Relaxed structures from a DFT study of one added water molecule (whole or as two hydroxyls) in amorphous In-Ga-Zn oxide (In:Ga:Zn = 1:4:1)

They can include metastable forms and reference structures, such as a clean host or a free molecule. Learned potentials proposed many of the starting structures, and made any amorphous part.

A periodic cell (Ga48H2In12O103Zn12), relaxed in r2SCAN:
177
Lattice="12.9088 0 0 0 12.9088 0 0 0 12.9088" pbc="T T T"
O 8.164 1.24 0.201
In 1.326 0.069 0.271
O 10.703 9.363 0.324
Ga 7.346 4.08 0.604
O 12.552 1.212 0.653
O 6.798 5.913 0.665
O 4.985 10.897 0.661
O 0.278 3.623 0.847
Zn 11 0.073 1.051
Ga 0.824 5.367 1.082
Ga 6.297 9.676 1.15
O 12.827 11.457 1.126
O 10.233 2.048 1.201
O 7.843 10.723 1.236
Ga 4.582 12.622 1.202
Ga 8.889 6.565 1.273
O 4.223 6.869 1.399
In 11.969 7.996 1.413
O 2.795 12.323 1.502
O 3.97 3.011 1.573
O 8.919 4.745 1.658
Ga 11.925 2.627 1.892
O 7.049 2.809 1.94
O 2.459 9.629 1.9
Ga 8.603 1.707 2.102
O 0.579 6.814 2.178
Ga 5.982 6.953 2.172
O 7.725 7.669 2.248
O 10.342 7.124 2.281
Ga 0.892 10.544 2.461
O 5.487 8.856 2.65
O 9.321 12.826 2.729
O 4.835 0.476 2.845
O 1.827 4.742 2.81
Ga 2.653 3.125 2.855
Zn 3.456 5.869 2.939
O 11.576 4.088 2.967
Ga 8.392 11.152 3.001
O 12.763 9.159 3.069
In 5.464 2.531 3.181
Ga 3.678 9.068 3.153
O 1.839 1.577 3.341
Ga 9.763 4.303 3.276
O 11.93 1.317 3.377
Zn 2.919 12.836 3.542
O 5.414 5.909 3.578
O 9.139 2.574 3.711
O 2.846 7.519 3.818
Ga 0.85 7.771 3.879
In 9.158 7.752 3.912
O 9.36 9.903 3.854
O 6.826 11.277 3.93
O 1.415 11.58 3.871
Ga 10.609 0.256 4.132
Zn 0.105 4.792 4.064
O 3.931 3.525 4.219
O 11.482 11.587 4.446
Ga 0.436 1.595 4.537
O 9.526 5.606 4.488
O 4.092 10.233 4.535
Zn 5.746 12.706 4.487
O 6.467 1.564 4.781
O 12.796 6.49 4.88
Zn 6 9.788 4.859
O 0.487 3.265 5.268
Ga 5.899 6.403 5.303
O 7.617 7.058 5.32
Ga 10.602 10.169 5.385
Ga 0.306 11.438 5.357
O 10.463 8.316 5.481
O 1.437 8.653 5.476
O 3.979 12.822 5.471
In 8.267 2.032 5.632
O 9.89 0.729 5.736
O 0.396 0.368 5.909
Ga 3.804 4.32 5.924
Ga 2.957 7.571 5.851
O 4.819 7.812 5.865
Ga 3.429 11.107 6.049
Ga 11.602 7.072 6.12
H 7.436 8.434 6.12
O 2.622 5.738 6.21
Ga 8.726 5.662 6.205
O 5.477 4.93 6.34
O 8.14 3.878 6.444
O 7.069 9.31 6.436
O 12.293 10.224 6.452
O 9.515 10.984 6.688
O 1.73 11.112 6.698
Zn 4.295 1.362 6.755
O 3.021 2.964 6.882
Ga 1.207 3.346 6.955
O 10.41 5.962 6.992
Ga 0.918 9.388 7.246
O 4.45 10.377 7.406
Ga 9.976 12.633 7.394
O 5.788 2.428 7.59
Zn 5.466 8.624 7.62
Ga 6.712 4.151 7.711
O 7.535 5.991 7.729
O 12.446 7.655 7.746
O 2.378 8.095 7.674
Ga 0.447 0.25 7.771
O 0.277 4.686 7.794
O 8.617 0.967 7.996
Zn 11.217 4.709 8.143
In 1.382 6.346 8.124
O 0.771 2.04 8.187
In 8.354 10.051 8.168
O 11.606 12.847 8.276
O 4.348 0.32 8.564
O 10.933 2.899 8.607
O 6.806 11.549 8.64
O 9.374 8.174 8.727
Ga 4.958 11.506 8.784
O 4.57 7.441 8.968
Ga 11.042 7.48 9.014
Ga 9.258 2.338 9.079
Ga 7.834 7.153 9.077
O 6.888 8.768 9.133
Ga 5.24 1.857 9.248
O 8.074 3.668 9.19
O 1.321 9.748 9.233
O 1.533 12.682 9.197
H 3.078 4.061 9.292
O 9.382 11.713 9.303
O 5.702 4.42 9.367
O 2.901 5.021 9.384
Ga 12.48 2.55 9.511
Ga 7.833 12.764 9.577
Ga 4.606 5.809 9.687
In 3.153 8.8 9.68
O 10.936 5.786 9.751
Zn 2.336 1.219 10.177
O 6.699 1.271 10.246
O 1.216 6.957 10.21
O 4.583 10.371 10.223
Ga 1.099 11.237 10.224
O 3.83 2.45 10.296
In 10.971 12.65 10.401
O 9.464 1.305 10.64
O 0.537 3.632 10.65
O 7.381 6.209 10.636
Ga 7.136 4.231 10.673
O 11.402 8.319 10.658
O 12.477 1.204 10.778
Zn 6.429 9.773 10.808
Zn 1.527 5.168 10.938
O 12.322 11.174 10.951
Ga 0.092 7.702 11.448
O 8.551 9.634 11.388
O 4.744 6.156 11.514
O 7.345 11.978 11.457
In 10.668 5.254 11.731
O 3.084 8.422 11.818
Ga 9.906 8.511 11.779
O 2.075 11.559 11.769
O 11.14 3.276 11.91
Ga 6.759 0.759 12.045
O 8.583 3.961 12.005
Ga 6.392 6.865 12.036
O 2.02 1.764 12.135
O 6.073 3.537 12.134
Ga 0.075 2.563 12.157
Ga 9.562 2.324 12.252
In 4.074 2.684 12.414
O 9.436 6.839 12.421
O 6.205 8.629 12.504
Ga 8.662 11.127 12.469
O 10.311 11.958 12.503
O 12.374 6.303 12.624
Ga 12.068 10.462 12.617
O 5.07 0.802 12.731
O 2.21 5.486 12.724
Ga 3.46 6.83 12.668
O 0.394 9.003 12.712
In 3.103 10.169 12.886

A periodic cell (Ga48H2In12O103Zn12), relaxed in HSE06:
177
Lattice="12.9088 0 0 0 12.9088 0 0 0 12.9088" pbc="T T T"
O 8.162 1.256 0.202
In 1.326 0.066 0.256
O 10.733 9.357 0.331
Ga 7.347 4.087 0.593
O 4.956 10.903 0.635
O 12.568 1.21 0.664
O 6.806 5.92 0.662
O 0.272 3.621 0.853
Zn 11.005 0.081 1.022
Ga 0.821 5.364 1.082
Ga 6.274 9.692 1.115
O 12.853 11.448 1.11
O 10.242 2.03 1.194
O 7.828 10.72 1.242
Ga 4.566 12.622 1.192
Ga 8.895 6.565 1.284
O 4.23 6.843 1.386
In 11.972 7.993 1.431
O 2.783 12.355 1.502
O 3.957 2.989 1.559
O 8.933 4.745 1.638
Ga 11.923 2.621 1.899
O 7.055 2.826 1.937
O 2.476 9.654 1.903
Ga 8.604 1.709 2.088
O 0.562 6.799 2.186
Ga 5.984 6.958 2.168
O 10.339 7.142 2.288
O 7.731 7.642 2.271
Ga 0.902 10.551 2.461
O 5.479 8.851 2.591
O 9.296 12.829 2.746
O 4.838 0.476 2.828
O 1.833 4.739 2.805
Ga 2.657 3.129 2.853
Zn 3.458 5.879 2.936
O 11.577 4.083 2.967
Ga 8.379 11.146 3.01
In 5.46 2.524 3.149
Ga 3.695 9.068 3.146
O 12.788 9.156 3.058
Ga 9.769 4.316 3.255
O 11.919 1.32 3.395
O 1.833 1.602 3.375
Zn 2.906 12.859 3.535
O 5.411 5.936 3.583
O 9.15 2.587 3.682
O 2.847 7.531 3.807
Ga 0.855 7.768 3.882
In 9.155 7.753 3.92
O 9.351 9.905 3.865
O 1.405 11.589 3.871
O 6.832 11.284 3.96
Ga 10.592 0.255 4.134
Zn 0.102 4.797 4.067
O 3.95 3.533 4.198
O 9.488 5.602 4.467
O 4.111 10.226 4.524
O 11.472 11.597 4.472
Zn 5.748 12.728 4.472
Ga 0.421 1.605 4.554
O 6.479 1.584 4.74
O 12.793 6.497 4.882
Zn 6.008 9.829 4.929
O 0.456 3.269 5.287
Ga 5.903 6.407 5.305
O 7.62 7.058 5.336
Ga 10.601 10.169 5.394
Ga 0.308 11.445 5.362
O 10.473 8.318 5.468
O 1.449 8.635 5.479
O 3.98 12.828 5.458
In 8.271 2.068 5.564
O 9.848 0.731 5.73
O 0.394 0.37 5.924
Ga 3.809 4.318 5.91
Ga 2.962 7.56 5.852
O 4.817 7.803 5.878
Ga 3.44 11.112 6.023
Ga 11.598 7.072 6.123
H 7.449 8.42 6.133
Ga 8.722 5.649 6.198
O 2.63 5.734 6.202
O 5.479 4.927 6.332
O 8.134 3.866 6.444
O 12.31 10.221 6.449
O 7.094 9.292 6.459
O 9.529 10.976 6.712
O 1.752 11.098 6.673
Zn 4.266 1.36 6.767
O 3.001 2.967 6.852
Ga 1.197 3.365 6.959
O 10.414 5.933 6.956
Ga 0.944 9.399 7.229
O 4.503 10.396 7.348
Ga 9.958 12.639 7.39
O 5.762 2.433 7.601
Zn 5.468 8.619 7.63
Ga 6.705 4.141 7.712
O 7.552 5.971 7.735
O 2.372 8.09 7.676
Ga 0.41 0.287 7.783
O 0.286 4.708 7.803
O 12.43 7.646 7.751
O 8.62 0.935 8.04
In 1.367 6.366 8.13
O 0.741 2.067 8.193
Zn 11.221 4.724 8.152
In 8.372 10.037 8.184
O 11.578 12.864 8.279
O 4.36 0.302 8.552
O 10.915 2.92 8.639
O 9.383 8.163 8.723
O 6.822 11.518 8.664
Ga 4.975 11.494 8.755
O 4.553 7.455 8.979
Ga 11.051 7.494 9.033
Ga 9.248 2.324 9.092
Ga 7.849 7.137 9.076
O 6.905 8.747 9.133
O 8.044 3.634 9.194
O 1.346 9.767 9.22
O 1.507 12.702 9.191
Ga 5.248 1.826 9.25
H 3.088 4.077 9.284
O 9.388 11.683 9.335
O 5.704 4.449 9.362
O 2.904 5.028 9.39
Ga 12.456 2.552 9.533
Ga 7.845 12.74 9.588
Ga 4.603 5.822 9.688
In 3.146 8.802 9.69
O 10.926 5.8 9.76
Zn 2.326 1.23 10.187
O 1.197 6.953 10.211
O 4.579 10.358 10.177
Ga 1.1 11.247 10.213
O 6.698 1.237 10.25
O 3.85 2.427 10.305
In 10.964 12.637 10.406
O 7.391 6.21 10.641
O 9.474 1.304 10.655
O 0.53 3.622 10.661
Ga 7.127 4.238 10.668
O 11.407 8.322 10.674
O 12.453 1.204 10.79
Zn 6.418 9.758 10.785
Zn 1.524 5.161 10.931
O 12.332 11.179 10.955
O 8.564 9.617 11.413
O 4.747 6.169 11.509
Ga 0.086 7.684 11.463
O 7.358 11.968 11.474
In 10.668 5.258 11.732
O 3.093 8.425 11.819
Ga 9.919 8.505 11.802
O 2.074 11.551 11.765
O 11.135 3.292 11.926
Ga 6.772 0.742 12.047
O 8.575 3.958 11.998
Ga 6.396 6.863 12.035
O 2.02 1.757 12.133
O 6.065 3.554 12.131
Ga 9.561 2.333 12.249
Ga 0.068 2.563 12.168
In 4.094 2.662 12.409
O 9.451 6.836 12.435
O 6.209 8.631 12.486
Ga 8.668 11.111 12.477
O 10.31 11.946 12.505
O 12.364 6.297 12.629
Ga 12.096 10.445 12.613
O 5.09 0.801 12.739
O 2.192 5.51 12.718
Ga 3.462 6.828 12.664
O 0.407 8.986 12.714
In 3.08 10.159 12.885

A periodic cell (Ga48In12O102Zn12), relaxed in r2SCAN:
174
Lattice="12.9088 0 0 0 12.9088 0 0 0 12.9088" pbc="T T T"
In 1.332 0.13 0.212
O 8.123 1.32 0.226
O 10.791 9.323 0.295
O 4.785 10.825 0.469
Ga 7.335 4.07 0.609
O 6.821 5.926 0.633
O 12.575 1.26 0.652
O 0.266 3.661 0.92
Ga 6.168 9.7 0.93
Zn 11.073 0.066 1.037
Ga 0.864 5.395 1.093
O 12.79 11.503 1.124
Ga 4.517 12.542 1.087
O 7.74 10.7 1.202
O 10.222 1.947 1.263
Ga 8.883 6.548 1.28
O 4.228 6.681 1.422
O 3.888 2.908 1.537
In 11.935 7.971 1.454
O 2.736 12.382 1.512
O 8.92 4.717 1.642
Ga 11.889 2.623 1.921
O 2.311 9.653 1.936
O 7.025 2.842 1.99
Ga 8.546 1.661 2.126
O 0.667 6.909 2.116
Ga 5.986 6.967 2.154
O 10.322 7.105 2.315
O 7.728 7.65 2.263
O 5.398 8.845 2.402
Ga 0.768 10.592 2.523
O 4.959 0.345 2.72
Ga 2.593 3.15 2.818
O 1.787 4.774 2.831
O 9.11 12.788 2.837
O 11.514 4.049 3.028
Ga 3.644 9.05 3.019
Ga 8.259 11.056 3.03
In 5.384 2.428 3.1
Zn 3.522 5.794 3.056
O 12.69 9.162 3.097
Ga 9.694 4.271 3.291
O 11.874 1.26 3.402
O 1.821 1.605 3.37
Zn 2.882 12.841 3.488
O 9.082 2.537 3.736
O 5.474 6.04 3.653
O 2.888 7.526 3.804
Ga 0.851 7.77 3.851
In 9.128 7.781 3.944
O 9.348 9.915 3.886
O 1.304 11.655 3.893
Ga 10.493 0.235 4.146
O 3.967 3.681 4.085
Zn 0.074 4.737 4.103
O 6.787 11.053 4.164
O 9.37 5.608 4.443
O 3.955 10.237 4.38
Zn 5.738 12.597 4.408
Ga 0.398 1.562 4.546
O 11.415 11.611 4.569
O 6.301 1.514 4.82
O 12.785 6.475 4.816
Zn 5.752 9.696 5.033
O 0.442 3.223 5.3
Ga 6.026 6.488 5.349
O 3.921 12.842 5.309
Ga 0.282 11.46 5.433
O 7.67 7.255 5.453
O 10.528 8.326 5.464
O 1.403 8.62 5.466
Ga 10.568 10.17 5.476
In 8.14 2.023 5.621
O 9.729 0.663 5.753
Ga 2.997 7.644 5.778
Ga 3.873 4.365 5.861
O 4.946 7.983 5.864
Ga 3.42 11.143 5.914
O 0.407 0.382 5.968
O 2.722 5.812 6.125
Ga 11.666 7.09 6.111
Ga 8.742 5.688 6.198
O 8.165 3.871 6.427
O 5.512 5.016 6.354
O 12.304 10.25 6.537
Zn 4.434 1.39 6.564
O 3.071 2.944 6.689
O 1.804 11.051 6.681
Ga 1.287 3.357 6.941
O 10.447 5.969 6.935
O 9.486 10.884 6.874
O 4.867 10.47 6.955
Ga 0.943 9.379 7.255
Ga 9.922 12.627 7.417
O 5.851 2.448 7.524
O 2.491 8.142 7.629
Ga 6.753 4.151 7.711
O 0.307 4.724 7.684
O 7.58 5.948 7.712
O 12.531 7.643 7.734
Ga 0.383 0.365 7.815
Zn 5.311 8.574 7.752
O 8.603 0.949 8.08
Zn 11.26 4.716 8.068
In 1.532 6.31 8.067
O 11.555 0.018 8.284
O 4.491 0.284 8.327
O 0.852 2.122 8.264
Ga 5.09 11.486 8.535
O 10.963 2.922 8.594
In 8.643 10.046 8.657
O 6.916 11.446 8.797
O 9.468 8.094 8.855
O 6.957 8.726 8.9
Ga 7.889 7.091 9.044
Ga 11.182 7.448 9.046
Ga 9.293 2.353 9.09
O 4.633 7.421 9.139
O 1.524 12.707 9.148
Ga 5.246 1.84 9.159
O 8.117 3.684 9.183
O 2.831 5.096 9.223
O 1.284 9.748 9.215
O 5.726 4.373 9.363
Ga 12.515 2.699 9.528
O 9.454 11.802 9.451
Ga 4.498 5.67 9.641
O 11.022 5.754 9.733
Ga 7.842 12.803 9.66
In 2.997 8.619 9.751
O 4.5 10.235 9.796
Zn 2.276 1.289 10.114
O 6.694 1.316 10.226
O 1.298 7.073 10.214
Ga 1.113 11.262 10.175
O 3.876 2.305 10.28
In 11.027 12.776 10.454
O 7.419 6.191 10.602
Zn 6.145 9.559 10.575
O 9.502 1.38 10.691
O 0.368 3.852 10.725
Ga 7.141 4.193 10.663
O 11.485 8.331 10.669
O 12.525 1.323 10.77
Zn 1.706 5.155 10.794
O 12.348 11.264 10.947
O 8.68 9.685 11.251
O 4.747 6.01 11.504
Ga 0.171 7.744 11.481
O 7.382 12.093 11.504
In 10.749 5.287 11.726
O 2.101 11.623 11.715
Ga 9.953 8.497 11.753
O 3.236 8.357 11.875
Ga 6.727 0.864 12.047
O 8.559 3.979 12.003
Ga 6.374 6.798 11.968
O 1.975 1.865 12.09
O 11.119 3.323 12.081
O 6.078 3.469 12.144
Ga 0.076 2.664 12.193
Ga 9.543 2.366 12.314
O 6.266 8.615 12.3
In 4.053 2.669 12.363
O 9.476 6.845 12.427
Ga 8.643 11.136 12.435
O 10.322 11.93 12.54
O 0.558 9.162 12.606
Ga 12.075 10.504 12.59
O 5.029 0.787 12.689
O 2.189 5.441 12.674
O 12.395 6.405 12.665
Ga 3.504 6.711 12.682
In 2.764 10.063 12.886

A periodic cell (Ga48H2In12O103Zn12), relaxed in r2SCAN:
177
Lattice="12.9088 0 0 0 12.9088 0 0 0 12.9088" pbc="T T T"
In 2.789 10.132 0.007
O 8.14 1.396 0.201
In 1.277 0.174 0.276
O 10.778 9.377 0.391
O 4.825 10.855 0.472
Ga 7.294 4.089 0.572
O 6.79 5.921 0.618
O 12.492 1.293 0.667
Ga 6.218 9.719 0.87
Zn 10.926 0.159 1.049
O 0.18 3.705 0.96
Ga 0.835 5.431 1.115
O 7.813 10.714 1.071
O 12.797 11.523 1.136
Ga 4.528 12.577 1.059
O 10.191 2.126 1.245
Ga 8.891 6.551 1.298
O 3.872 2.966 1.517
O 4.224 6.73 1.453
O 2.744 12.358 1.471
In 11.873 8.002 1.561
O 8.871 4.734 1.655
Ga 11.823 2.719 1.985
O 6.976 2.866 1.952
O 2.356 9.651 1.973
Ga 8.55 1.775 2.1
O 0.665 6.971 2.103
Ga 6.007 6.977 2.136
O 7.733 7.731 2.14
O 10.288 7.066 2.432
O 5.445 8.873 2.374
Ga 0.792 10.593 2.507
O 4.894 0.408 2.701
O 9.335 12.836 2.662
Ga 2.562 3.175 2.788
O 1.74 4.79 2.831
Ga 8.409 11.138 2.844
Ga 3.676 8.996 3.048
In 5.365 2.468 3.108
O 11.392 4.127 3.14
Zn 3.562 5.76 3.062
O 12.708 9.193 3.15
Ga 9.558 4.349 3.342
O 11.899 1.352 3.437
O 1.845 1.611 3.366
Zn 2.909 12.846 3.477
O 5.527 6.041 3.632
O 8.986 2.583 3.761
O 2.891 7.473 3.816
Ga 0.891 7.775 3.837
O 9.43 9.977 3.778
O 6.893 11.195 3.862
O 1.357 11.651 3.872
O 3.938 3.732 4.047
In 9.005 7.875 3.951
Ga 10.585 0.23 4.125
Zn 0.044 4.756 4.151
Zn 5.736 12.578 4.336
O 8.83 5.672 4.435
O 4.222 10.093 4.419
Zn 6.146 9.511 4.469
Ga 0.445 1.595 4.57
O 11.493 11.605 4.568
O 6.258 1.507 4.821
O 12.753 6.526 4.767
O 7.185 8.011 5.054
O 0.475 3.252 5.324
Ga 6.03 6.562 5.344
O 3.971 12.753 5.288
Ga 10.533 10.199 5.415
Ga 0.357 11.464 5.428
O 10.429 8.336 5.504
O 1.438 8.569 5.483
O 9.736 0.601 5.691
In 8.102 1.887 5.656
Ga 2.942 7.488 5.83
Ga 3.885 4.336 5.854
Ga 3.561 11.018 5.892
O 0.451 0.385 5.97
Ga 11.648 7.123 6.079
O 4.752 7.701 6.066
O 5.58 4.937 6.221
Ga 8.877 5.377 6.244
O 2.606 5.661 6.157
O 8.22 3.694 6.538
Zn 4.422 1.311 6.559
O 10.61 5.691 6.636
O 12.348 10.24 6.55
O 1.883 11.001 6.584
O 3.099 2.889 6.666
O 9.48 10.899 6.83
Ga 1.343 3.393 6.956
O 4.776 10.431 7.14
Ga 1.045 9.38 7.22
O 7.568 6.069 7.395
Ga 9.893 12.63 7.415
O 5.801 2.441 7.532
Ga 6.681 4.13 7.644
O 12.502 7.585 7.703
O 2.445 8.082 7.701
Zn 5.3 8.602 7.664
Ga 0.372 0.413 7.817
O 0.335 4.665 7.809
H 11.63 10.158 7.925
O 8.577 1.033 7.974
Zn 11.312 4.827 8.152
In 1.432 6.322 8.163
O 11.548 0.031 8.258
O 0.871 2.144 8.278
O 4.442 0.287 8.358
O 10.958 2.999 8.605
Ga 5.038 11.486 8.637
O 9.411 8.01 8.745
In 8.692 10.046 8.709
O 6.948 8.738 8.823
O 11.21 9.827 8.784
O 6.886 11.483 8.754
Ga 7.844 7.079 8.904
Ga 9.265 2.429 9.015
O 8.107 3.795 9.131
Ga 11.197 7.724 9.084
O 1.507 12.731 9.144
Ga 5.168 1.837 9.157
O 1.246 9.803 9.187
O 5.718 4.507 9.279
O 2.849 5.197 9.269
O 4.687 7.595 9.303
O 9.41 11.927 9.379
Ga 12.523 2.771 9.518
H 11.659 10.241 9.555
Ga 7.77 12.854 9.596
Ga 4.503 5.795 9.671
O 11.054 5.929 9.697
In 2.922 8.671 9.786
O 4.369 10.333 9.954
Zn 2.201 1.338 10.137
O 6.675 1.406 10.179
Ga 1.111 11.304 10.188
O 3.816 2.356 10.278
O 1.266 7.118 10.283
Zn 5.875 9.25 10.445
In 10.994 12.855 10.444
O 7.398 6.226 10.509
O 9.478 1.479 10.636
Ga 7.11 4.228 10.611
O 12.518 1.366 10.756
O 0.392 3.879 10.754
Zn 1.734 5.177 10.842
O 11.469 8.304 10.842
O 12.279 11.224 10.874
O 8.795 9.75 11.157
O 4.756 6.024 11.539
O 7.41 12.218 11.45
Ga 0.177 7.75 11.601
In 10.765 5.378 11.659
O 2.023 11.663 11.751
Ga 6.414 6.795 11.949
O 3.221 8.395 11.917
Ga 9.932 8.539 11.861
Ga 6.734 0.969 12.011
O 11.1 3.403 11.999
O 8.519 4.056 11.974
O 1.932 1.894 12.131
O 6.062 3.465 12.085
Ga 0.022 2.696 12.217
Ga 9.526 2.466 12.26
O 6.299 8.608 12.255
Ga 8.647 11.206 12.312
In 4.018 2.69 12.356
O 9.448 6.869 12.457
O 10.339 11.988 12.491
O 0.557 9.219 12.646
Ga 12.066 10.543 12.604
O 5.038 0.83 12.667
O 2.184 5.478 12.714
O 12.37 6.405 12.738
Ga 3.509 6.75 12.711

A periodic cell (Ga48H2In12O103Zn12), relaxed in HSE06:
177
Lattice="12.9088 0 0 0 12.9088 0 0 0 12.9088" pbc="T T T"
O 8.145 1.403 0.198
In 1.28 0.175 0.27
O 10.823 9.36 0.39
O 4.816 10.86 0.476
Ga 7.287 4.089 0.563
O 6.794 5.925 0.618
O 12.508 1.295 0.678
Ga 6.21 9.725 0.862
Zn 10.932 0.165 1.032
O 0.172 3.711 0.953
Ga 0.84 5.428 1.109
O 7.812 10.707 1.078
O 12.82 11.518 1.119
Ga 4.521 12.577 1.072
O 10.201 2.117 1.231
Ga 8.882 6.548 1.301
O 4.228 6.749 1.431
O 3.878 2.952 1.516
O 2.738 12.387 1.472
In 11.862 7.985 1.584
O 8.87 4.737 1.652
O 6.984 2.868 1.943
Ga 11.824 2.717 1.981
O 2.376 9.675 1.951
Ga 8.561 1.785 2.088
O 0.632 6.941 2.122
Ga 6.001 6.979 2.131
O 7.728 7.714 2.155
O 10.271 7.074 2.439
O 5.444 8.878 2.367
Ga 0.81 10.597 2.492
O 4.881 0.406 2.712
O 9.331 12.84 2.672
Ga 2.589 3.168 2.803
O 1.765 4.78 2.817
Ga 8.405 11.141 2.85
Zn 3.541 5.79 3.034
Ga 3.675 9.01 3.039
In 5.38 2.456 3.094
O 11.401 4.128 3.128
O 12.732 9.191 3.126
Ga 9.573 4.367 3.328
O 11.893 1.354 3.444
O 1.841 1.624 3.388
Zn 2.901 12.86 3.483
O 5.495 6.048 3.62
O 9.012 2.601 3.736
O 2.875 7.497 3.8
Ga 0.882 7.775 3.845
O 9.413 9.974 3.789
O 6.895 11.202 3.865
O 1.35 11.649 3.867
In 8.996 7.872 3.959
Ga 10.584 0.226 4.127
O 3.962 3.69 4.056
Zn 0.045 4.763 4.147
Zn 5.747 12.596 4.346
O 8.846 5.665 4.446
Zn 6.15 9.513 4.449
O 4.221 10.095 4.413
Ga 0.435 1.601 4.576
O 11.483 11.603 4.58
O 6.324 1.511 4.763
O 12.741 6.531 4.772
O 7.171 7.994 5.042
O 0.459 3.255 5.325
Ga 6.003 6.559 5.327
O 3.982 12.759 5.305
Ga 10.524 10.196 5.418
Ga 0.357 11.463 5.424
O 10.431 8.337 5.495
O 1.434 8.554 5.489
In 8.135 1.917 5.595
O 9.732 0.611 5.691
Ga 3.889 4.326 5.846
Ga 2.936 7.48 5.825
Ga 3.574 11.019 5.886
O 0.442 0.382 5.971
O 2.619 5.658 6.136
Ga 11.636 7.117 6.087
O 4.741 7.7 6.06
O 5.58 4.939 6.216
Ga 8.87 5.365 6.252
O 8.207 3.683 6.54
Zn 4.347 1.302 6.615
O 12.36 10.242 6.551
O 1.893 10.994 6.561
O 3.071 2.9 6.664
O 10.595 5.696 6.653
O 9.481 10.9 6.838
Ga 1.32 3.405 6.955
O 4.78 10.435 7.137
Ga 1.056 9.389 7.211
O 7.582 6.052 7.415
Ga 9.884 12.633 7.414
O 5.756 2.446 7.548
Ga 6.668 4.118 7.649
O 12.486 7.575 7.707
O 2.435 8.079 7.699
Zn 5.297 8.603 7.657
Ga 0.346 0.426 7.817
O 0.34 4.695 7.794
H 11.642 10.149 7.925
O 8.584 1.008 8.006
Zn 11.323 4.837 8.164
In 1.43 6.335 8.171
O 11.528 0.044 8.264
O 0.823 2.158 8.265
O 4.437 0.274 8.388
O 10.94 3.018 8.635
Ga 5.046 11.476 8.638
In 8.688 10.041 8.702
O 9.411 8.021 8.753
O 6.953 8.731 8.82
O 11.226 9.824 8.781
O 6.891 11.472 8.758
Ga 7.852 7.077 8.908
Ga 9.256 2.416 9.028
O 8.073 3.757 9.137
Ga 11.194 7.726 9.088
O 1.482 12.752 9.145
Ga 5.179 1.817 9.177
O 1.272 9.824 9.175
O 5.72 4.538 9.276
O 2.845 5.218 9.274
O 4.675 7.605 9.294
O 9.412 11.897 9.397
Ga 12.497 2.745 9.538
H 11.668 10.24 9.549
Ga 7.78 12.836 9.596
Ga 4.499 5.809 9.669
O 11.048 5.936 9.712
In 2.921 8.678 9.778
O 4.37 10.328 9.945
Zn 2.21 1.332 10.158
O 6.676 1.371 10.195
Ga 1.111 11.315 10.182
O 3.833 2.338 10.3
O 1.262 7.127 10.276
Zn 5.867 9.234 10.437
In 10.984 12.836 10.448
O 7.405 6.233 10.517
O 9.491 1.472 10.646
Ga 7.1 4.241 10.612
O 0.401 3.852 10.75
O 12.493 1.354 10.775
Zn 1.717 5.179 10.837
O 11.477 8.306 10.84
O 12.283 11.223 10.868
O 8.804 9.726 11.188
O 4.758 6.051 11.53
O 7.431 12.195 11.457
Ga 0.183 7.756 11.599
In 10.787 5.389 11.665
O 2.023 11.669 11.746
O 3.225 8.408 11.899
Ga 9.953 8.528 11.873
Ga 6.754 0.927 12.018
O 11.098 3.42 12
O 8.505 4.047 11.973
Ga 6.416 6.797 11.953
O 1.937 1.887 12.136
O 6.043 3.502 12.083
Ga 0.021 2.693 12.223
Ga 9.526 2.477 12.251
O 6.291 8.608 12.257
Ga 8.662 11.183 12.322
In 4.044 2.667 12.365
O 9.472 6.862 12.473
O 10.345 11.974 12.495
O 0.591 9.229 12.613
Ga 12.096 10.532 12.597
O 5.067 0.825 12.693
O 2.175 5.512 12.706
O 12.377 6.416 12.733
Ga 3.51 6.767 12.694
In 2.792 10.135 12.893
